Relaxed structures from a DFT study of atomic H adsorbed on Mo(110) precovered with 24.0 B per nm²

They can include metastable forms and reference structures, such as a clean host or a free molecule. Learned potentials proposed many of the starting structures, and made any amorphous part.

A slab (B42HMo100), relaxed in rev-vdW-DF2 with the first 50 atoms held:
143
Lattice="13.6343 0 0 -4.5448 12.8545 0 0 0 25" pbc="T T F"
Mo 0 0 6
Mo 2.727 0 6
Mo 5.454 0 6
Mo 8.181 0 6
Mo 10.907 0 6
Mo -0.909 2.571 6
Mo 1.818 2.571 6
Mo 4.545 2.571 6
Mo 7.272 2.571 6
Mo 9.998 2.571 6
Mo -1.818 5.142 6
Mo 0.909 5.142 6
Mo 3.636 5.142 6
Mo 6.363 5.142 6
Mo 9.089 5.142 6
Mo -2.727 7.713 6
Mo 0 7.713 6
Mo 2.727 7.713 6
Mo 5.454 7.713 6
Mo 8.181 7.713 6
Mo -3.636 10.284 6
Mo -0.909 10.284 6
Mo 1.818 10.284 6
Mo 4.545 10.284 6
Mo 7.272 10.284 6
Mo 0.909 1.286 8.226
Mo 3.636 1.286 8.226
Mo 6.363 1.286 8.226
Mo 9.089 1.286 8.226
Mo 11.816 1.286 8.226
Mo 0 3.856 8.226
Mo 2.727 3.856 8.226
Mo 5.454 3.856 8.226
Mo 8.181 3.856 8.226
Mo 10.907 3.856 8.226
Mo -0.909 6.427 8.226
Mo 1.818 6.427 8.226
Mo 4.545 6.427 8.226
Mo 7.272 6.427 8.226
Mo 9.999 6.427 8.226
Mo -1.818 8.998 8.226
Mo 0.909 8.998 8.226
Mo 3.636 8.998 8.226
Mo 6.363 8.998 8.226
Mo 9.089 8.998 8.226
Mo -2.727 11.569 8.226
Mo 0 11.569 8.226
Mo 2.727 11.569 8.226
Mo 5.454 11.569 8.226
Mo 8.181 11.569 8.226
Mo 8.235 0.024 10.289
Mo 9.042 5.099 10.328
Mo 2.769 0.099 10.364
Mo 7.206 2.546 10.41
Mo 12.699 2.538 10.405
Mo 10.024 2.558 10.379
Mo 6.363 5.147 10.447
Mo 11.797 5.125 10.368
Mo -2.699 7.792 10.387
Mo 1.767 10.203 10.423
Mo 0.024 0.001 10.532
Mo 1.81 2.6 10.502
Mo 4.541 2.581 10.501
Mo 0.879 5.14 10.481
Mo 3.641 5.138 10.489
Mo -0.035 7.673 10.504
Mo 2.717 7.685 10.512
Mo 5.47 7.732 10.522
Mo 8.142 7.765 10.463
Mo 4.622 10.208 10.488
Mo -3.618 10.327 10.513
Mo -0.873 10.31 10.499
Mo 6.393 12.794 10.483
Mo 0.883 12.851 10.495
Mo 7.311 10.284 10.592
Mo 2.916 11.589 12.217
Mo 9.968 6.439 12.288
Mo 9.104 1.297 12.506
Mo 8.177 3.678 12.535
Mo -0.242 3.787 12.549
Mo -2.35 11.934 12.509
Mo 11.801 1.286 12.626
Mo 5.423 3.842 12.739
Mo 10.705 3.941 12.682
Mo 7.353 6.254 12.69
Mo 4.612 6.478 12.699
Mo 6.525 1.112 12.792
Mo 0.934 1.386 12.795
Mo 2.625 3.906 12.793
Mo -1.067 6.311 12.771
Mo 1.851 6.333 12.785
Mo 0.751 8.743 12.806
Mo 3.44 8.984 12.846
Mo -1.949 9.224 12.816
Mo 3.787 1.389 12.864
Mo 9.072 8.908 12.908
Mo 6.405 8.917 12.957
Mo 0.277 11.373 13.049
Mo 5.543 11.485 13.003
Mo 8.428 11.563 12.951
B 2.014 10.397 13.898
B 9.005 5.215 14.04
B -3.37 10.665 14.038
B 3.791 12.668 14.04
B 10.93 7.452 14.086
B 10.29 2.192 14.194
B 6.912 2.856 14.213
B 3.596 10.926 14.344
B 2.143 12.091 14.337
B 10.037 0.526 14.395
B 11.737 3.008 14.448
B 7.313 4.488 14.397
B -1.588 4.7 14.45
B 4.239 4.936 14.437
B 0.198 5.023 14.405
B 10.659 5.745 14.388
B 9.27 6.935 14.441
B 7.811 7.826 14.401
B -1.006 7.908 14.38
B 4.891 9.83 14.4
B -1.606 10.849 14.404
B -3.638 12.393 14.367
B 6.971 12.584 14.352
B 5.209 0.32 14.469
B 13.065 0.421 14.465
B 2.277 0.645 14.533
B -0.453 2.142 14.474
B 5.386 2.128 14.516
B 2.397 2.377 14.496
B 4.005 3.162 14.516
B 0.922 3.264 14.453
B 5.951 5.467 14.476
B 0.355 6.812 14.492
B 3.355 7.168 14.549
B 6.242 7.197 14.498
B 4.818 8.139 14.504
B -0.937 12.535 14.501
B -0.525 9.594 14.647
B 1.833 7.726 14.703
B 4.785 6.491 15.122
B 0.404 8.36 15.237
B -0.527 3.667 15.475
H -0.545 3.665 16.672

A slab (B42HMo100), relaxed in rev-vdW-DF2 with the first 50 atoms held:
143
Lattice="13.6343 0 0 -4.5448 12.8545 0 0 0 25" pbc="T T F"
Mo 0 0 6
Mo 2.727 0 6
Mo 5.454 0 6
Mo 8.181 0 6
Mo 10.907 0 6
Mo -0.909 2.571 6
Mo 1.818 2.571 6
Mo 4.545 2.571 6
Mo 7.272 2.571 6
Mo 9.998 2.571 6
Mo -1.818 5.142 6
Mo 0.909 5.142 6
Mo 3.636 5.142 6
Mo 6.363 5.142 6
Mo 9.089 5.142 6
Mo -2.727 7.713 6
Mo 0 7.713 6
Mo 2.727 7.713 6
Mo 5.454 7.713 6
Mo 8.181 7.713 6
Mo -3.636 10.284 6
Mo -0.909 10.284 6
Mo 1.818 10.284 6
Mo 4.545 10.284 6
Mo 7.272 10.284 6
Mo 0.909 1.286 8.226
Mo 3.636 1.286 8.226
Mo 6.363 1.286 8.226
Mo 9.089 1.286 8.226
Mo 11.816 1.286 8.226
Mo 0 3.856 8.226
Mo 2.727 3.856 8.226
Mo 5.454 3.856 8.226
Mo 8.181 3.856 8.226
Mo 10.907 3.856 8.226
Mo -0.909 6.427 8.226
Mo 1.818 6.427 8.226
Mo 4.545 6.427 8.226
Mo 7.272 6.427 8.226
Mo 9.999 6.427 8.226
Mo -1.818 8.998 8.226
Mo 0.909 8.998 8.226
Mo 3.636 8.998 8.226
Mo 6.363 8.998 8.226
Mo 9.089 8.998 8.226
Mo -2.727 11.569 8.226
Mo 0 11.569 8.226
Mo 2.727 11.569 8.226
Mo 5.454 11.569 8.226
Mo 8.181 11.569 8.226
Mo 8.233 0.023 10.287
Mo 9.045 5.102 10.327
Mo 2.766 0.102 10.357
Mo 7.206 2.542 10.406
Mo 12.702 2.542 10.421
Mo 10.029 2.558 10.38
Mo 6.365 5.144 10.445
Mo 11.807 5.124 10.379
Mo -2.698 7.787 10.385
Mo 1.769 10.203 10.418
Mo 0.018 0.002 10.528
Mo 1.804 2.6 10.507
Mo 4.54 2.58 10.5
Mo 0.875 5.14 10.489
Mo 3.645 5.133 10.482
Mo -0.033 7.683 10.529
Mo 2.705 7.685 10.515
Mo 5.469 7.729 10.514
Mo 8.141 7.76 10.461
Mo 4.623 10.21 10.483
Mo -3.621 10.326 10.503
Mo -0.868 10.306 10.495
Mo 0.881 12.85 10.499
Mo 6.393 12.795 10.484
Mo 7.311 10.28 10.59
Mo 2.914 11.586 12.219
Mo 9.975 6.449 12.298
Mo 9.1 1.29 12.497
Mo 8.163 3.67 12.532
Mo -2.351 11.932 12.497
Mo 11.798 1.272 12.629
Mo -0.256 3.799 12.614
Mo 5.428 3.839 12.739
Mo 10.684 3.949 12.673
Mo 1.835 6.314 12.738
Mo 7.351 6.254 12.688
Mo 4.623 6.475 12.695
Mo 6.529 1.107 12.797
Mo 0.939 1.367 12.796
Mo 2.641 3.892 12.769
Mo -1.073 6.353 12.805
Mo 3.483 8.993 12.799
Mo -1.961 9.206 12.775
Mo 3.801 1.371 12.86
Mo 0.788 8.762 12.907
Mo 9.061 8.903 12.902
Mo 8.424 11.549 12.935
Mo 6.396 8.914 12.951
Mo 5.541 11.477 13.009
Mo 0.284 11.374 13.059
B 2.05 10.41 13.897
B 8.995 5.216 14.039
B -3.385 10.648 14.018
B 3.8 12.673 14.04
B 10.918 7.461 14.108
B 10.276 2.191 14.166
B 6.915 2.853 14.218
B 2.157 12.094 14.35
B 10.045 0.524 14.385
B 11.728 2.987 14.412
B 7.319 4.485 14.4
B 4.237 4.948 14.44
B 0.185 5.093 14.431
B 10.632 5.754 14.407
B 9.258 6.945 14.445
B 7.802 7.83 14.4
B -1.021 7.934 14.428
B 4.873 9.81 14.416
B -1.644 10.85 14.385
B 3.612 10.942 14.359
B -3.637 12.368 14.359
B 6.972 12.559 14.354
B 5.214 0.31 14.482
B 13.065 0.381 14.473
B 2.285 0.625 14.523
B -0.455 2.096 14.481
B 5.392 2.123 14.519
B 2.436 2.349 14.486
B 0.975 3.196 14.464
B 4.015 3.161 14.515
B -1.634 4.716 14.46
B 5.958 5.462 14.472
B 0.352 6.82 14.527
B 6.242 7.195 14.495
B 4.809 8.124 14.51
B -0.568 9.597 14.512
B -0.931 12.526 14.508
B 3.36 7.092 14.558
B 1.845 7.652 14.588
B -0.502 3.66 15.119
B 4.803 6.482 15.134
B 0.415 8.372 15.334
H 0.677 8.79 16.431

A slab (B42HMo100), relaxed in rev-vdW-DF2 with the first 50 atoms held:
143
Lattice="13.6343 0 0 -4.5448 12.8545 0 0 0 25" pbc="T T F"
Mo 0 0 6
Mo 2.727 0 6
Mo 5.454 0 6
Mo 8.181 0 6
Mo 10.907 0 6
Mo -0.909 2.571 6
Mo 1.818 2.571 6
Mo 4.545 2.571 6
Mo 7.272 2.571 6
Mo 9.998 2.571 6
Mo -1.818 5.142 6
Mo 0.909 5.142 6
Mo 3.636 5.142 6
Mo 6.363 5.142 6
Mo 9.089 5.142 6
Mo -2.727 7.713 6
Mo 0 7.713 6
Mo 2.727 7.713 6
Mo 5.454 7.713 6
Mo 8.181 7.713 6
Mo -3.636 10.284 6
Mo -0.909 10.284 6
Mo 1.818 10.284 6
Mo 4.545 10.284 6
Mo 7.272 10.284 6
Mo 0.909 1.286 8.226
Mo 3.636 1.286 8.226
Mo 6.363 1.286 8.226
Mo 9.089 1.286 8.226
Mo 11.816 1.286 8.226
Mo 0 3.856 8.226
Mo 2.727 3.856 8.226
Mo 5.454 3.856 8.226
Mo 8.181 3.856 8.226
Mo 10.907 3.856 8.226
Mo -0.909 6.427 8.226
Mo 1.818 6.427 8.226
Mo 4.545 6.427 8.226
Mo 7.272 6.427 8.226
Mo 9.999 6.427 8.226
Mo -1.818 8.998 8.226
Mo 0.909 8.998 8.226
Mo 3.636 8.998 8.226
Mo 6.363 8.998 8.226
Mo 9.089 8.998 8.226
Mo -2.727 11.569 8.226
Mo 0 11.569 8.226
Mo 2.727 11.569 8.226
Mo 5.454 11.569 8.226
Mo 8.181 11.569 8.226
Mo 8.242 0.035 10.281
Mo 9.043 5.107 10.323
Mo 2.773 0.068 10.423
Mo 12.705 2.542 10.412
Mo 7.208 2.555 10.402
Mo 10.028 2.565 10.38
Mo 11.806 5.122 10.377
Mo 6.36 5.152 10.444
Mo -2.699 7.792 10.387
Mo 1.776 10.199 10.408
Mo 5.435 0.009 10.469
Mo 1.813 2.588 10.503
Mo 4.537 2.583 10.501
Mo 0.879 5.137 10.483
Mo 3.641 5.136 10.489
Mo -0.032 7.673 10.503
Mo 2.714 7.684 10.509
Mo 5.466 7.735 10.519
Mo 8.141 7.768 10.46
Mo 4.62 10.21 10.478
Mo -3.623 10.326 10.512
Mo -0.88 10.313 10.503
Mo 6.394 12.803 10.479
Mo -4.522 12.851 10.528
Mo 7.304 10.285 10.583
Mo 2.923 11.603 12.2
Mo 9.96 6.45 12.291
Mo 9.095 1.308 12.498
Mo 8.166 3.689 12.529
Mo 11.787 1.293 12.621
Mo -0.258 3.796 12.603
Mo -2.441 11.849 12.641
Mo 5.428 3.839 12.739
Mo 10.682 3.957 12.668
Mo 7.347 6.265 12.681
Mo 4.616 6.481 12.695
Mo 6.524 1.122 12.779
Mo 0.938 1.389 12.765
Mo 2.638 3.906 12.781
Mo 1.846 6.332 12.771
Mo -1.082 6.35 12.759
Mo 0.748 8.752 12.811
Mo 3.422 8.991 12.847
Mo -1.919 9.24 12.808
Mo 3.778 1.359 12.854
Mo 9.085 8.938 12.901
Mo 0.29 11.422 12.912
Mo 8.397 11.586 12.909
Mo 6.401 8.925 12.957
Mo 5.541 11.489 12.989
B 1.987 10.416 13.864
B 8.994 5.232 14.044
B 3.782 12.673 14.032
B 10.924 7.482 14.085
B 10.274 2.199 14.18
B 6.921 2.857 14.209
B -3.442 10.623 14.27
B 3.569 10.929 14.332
B 2.125 12.098 14.322
B 10.001 0.531 14.399
B 11.718 3.017 14.423
B 7.315 4.493 14.403
B -1.63 4.742 14.447
B 4.239 4.939 14.427
B 0.214 5.1 14.388
B 10.634 5.778 14.404
B 9.263 6.964 14.442
B 7.805 7.844 14.39
B -1.005 7.92 14.392
B 4.873 9.838 14.391
B -1.469 10.854 14.391
B -3.708 12.474 14.379
B 6.93 12.583 14.354
B 5.213 0.318 14.461
B 13.017 0.414 14.473
B 2.27 0.611 14.532
B -0.466 2.125 14.456
B 5.391 2.127 14.505
B 2.434 2.343 14.492
B 0.977 3.195 14.462
B 4.015 3.155 14.507
B 5.952 5.471 14.474
B 0.362 6.836 14.482
B 3.357 7.163 14.539
B 6.238 7.204 14.488
B 4.814 8.145 14.495
B -0.917 12.506 14.499
B 1.845 7.732 14.682
B -0.51 9.58 14.687
B -0.496 3.685 15.104
B 4.785 6.495 15.118
B 0.423 8.361 15.245
H -3.488 10.382 15.459

A slab (B42Mo100), relaxed in rev-vdW-DF2 with the first 50 atoms held:
142
Lattice="13.6343 0 0 -4.5448 12.8545 0 0 0 25" pbc="T T F"
Mo 0 0 6
Mo 2.727 0 6
Mo 5.454 0 6
Mo 8.181 0 6
Mo 10.907 0 6
Mo -0.909 2.571 6
Mo 1.818 2.571 6
Mo 4.545 2.571 6
Mo 7.272 2.571 6
Mo 9.998 2.571 6
Mo -1.818 5.142 6
Mo 0.909 5.142 6
Mo 3.636 5.142 6
Mo 6.363 5.142 6
Mo 9.089 5.142 6
Mo -2.727 7.713 6
Mo 0 7.713 6
Mo 2.727 7.713 6
Mo 5.454 7.713 6
Mo 8.181 7.713 6
Mo -3.636 10.284 6
Mo -0.909 10.284 6
Mo 1.818 10.284 6
Mo 4.545 10.284 6
Mo 7.272 10.284 6
Mo 0.909 1.286 8.226
Mo 3.636 1.286 8.226
Mo 6.363 1.286 8.226
Mo 9.089 1.286 8.226
Mo 11.816 1.286 8.226
Mo 0 3.856 8.226
Mo 2.727 3.856 8.226
Mo 5.454 3.856 8.226
Mo 8.181 3.856 8.226
Mo 10.907 3.856 8.226
Mo -0.909 6.427 8.226
Mo 1.818 6.427 8.226
Mo 4.545 6.427 8.226
Mo 7.272 6.427 8.226
Mo 9.999 6.427 8.226
Mo -1.818 8.998 8.226
Mo 0.909 8.998 8.226
Mo 3.636 8.998 8.226
Mo 6.363 8.998 8.226
Mo 9.089 8.998 8.226
Mo -2.727 11.569 8.226
Mo 0 11.569 8.226
Mo 2.727 11.569 8.226
Mo 5.454 11.569 8.226
Mo 8.181 11.569 8.226
Mo 8.237 0.025 10.289
Mo 9.044 5.1 10.325
Mo 2.769 0.101 10.363
Mo 7.207 2.545 10.406
Mo 12.703 2.541 10.418
Mo 10.028 2.557 10.381
Mo 6.362 5.148 10.446
Mo 11.806 5.119 10.374
Mo -2.7 7.791 10.388
Mo 1.769 10.202 10.418
Mo 0.023 -0.001 10.53
Mo 1.805 2.602 10.509
Mo 4.541 2.581 10.5
Mo 0.878 5.14 10.488
Mo 3.642 5.136 10.489
Mo -0.034 7.672 10.505
Mo 2.715 7.684 10.511
Mo 5.467 7.731 10.522
Mo 8.14 7.764 10.461
Mo 4.623 10.21 10.485
Mo -3.618 10.325 10.509
Mo -0.872 10.309 10.494
Mo 6.396 12.798 10.483
Mo 0.883 12.851 10.493
Mo 7.31 10.283 10.59
Mo 2.916 11.585 12.216
Mo 9.961 6.44 12.29
Mo 9.1 1.298 12.504
Mo 8.167 3.681 12.529
Mo -2.35 11.931 12.505
Mo 11.798 1.273 12.625
Mo -0.252 3.792 12.605
Mo 5.433 3.835 12.741
Mo 10.685 3.945 12.674
Mo 7.347 6.255 12.685
Mo 4.609 6.472 12.699
Mo 6.53 1.108 12.789
Mo 0.943 1.369 12.793
Mo 2.641 3.908 12.79
Mo -1.08 6.342 12.762
Mo 1.846 6.333 12.779
Mo 0.75 8.753 12.804
Mo 3.439 8.982 12.843
Mo -1.953 9.236 12.816
Mo 3.798 1.381 12.858
Mo 9.071 8.907 12.906
Mo 8.425 11.552 12.94
Mo 6.399 8.915 12.954
Mo 0.281 11.377 13.037
Mo 5.542 11.482 13.002
B 2.015 10.397 13.898
B 8.994 5.219 14.045
B -3.372 10.661 14.037
B 3.794 12.666 14.037
B 10.922 7.467 14.083
B 10.286 2.191 14.176
B 6.923 2.851 14.215
B 3.596 10.925 14.346
B 2.145 12.089 14.339
B 10.039 0.524 14.391
B 11.735 3 14.418
B 7.317 4.486 14.404
B -1.621 4.733 14.447
B 4.247 4.925 14.435
B 0.219 5.102 14.387
B 10.639 5.763 14.399
B 9.261 6.946 14.441
B 7.803 7.828 14.397
B -1.009 7.931 14.377
B 4.891 9.83 14.403
B -1.61 10.857 14.404
B -3.638 12.378 14.366
B 6.969 12.568 14.354
B 5.218 0.315 14.474
B 13.064 0.391 14.469
B 2.289 0.628 14.527
B -0.45 2.108 14.475
B 5.4 2.118 14.519
B 2.441 2.351 14.493
B 0.984 3.202 14.463
B 4.024 3.153 14.516
B 5.952 5.464 14.479
B 0.356 6.85 14.482
B 3.352 7.181 14.545
B 6.237 7.193 14.492
B 4.818 8.142 14.509
B -0.924 12.528 14.503
B -0.523 9.61 14.642
B 1.837 7.755 14.692
B -0.488 3.678 15.108
B 4.778 6.489 15.115
B 0.406 8.384 15.236
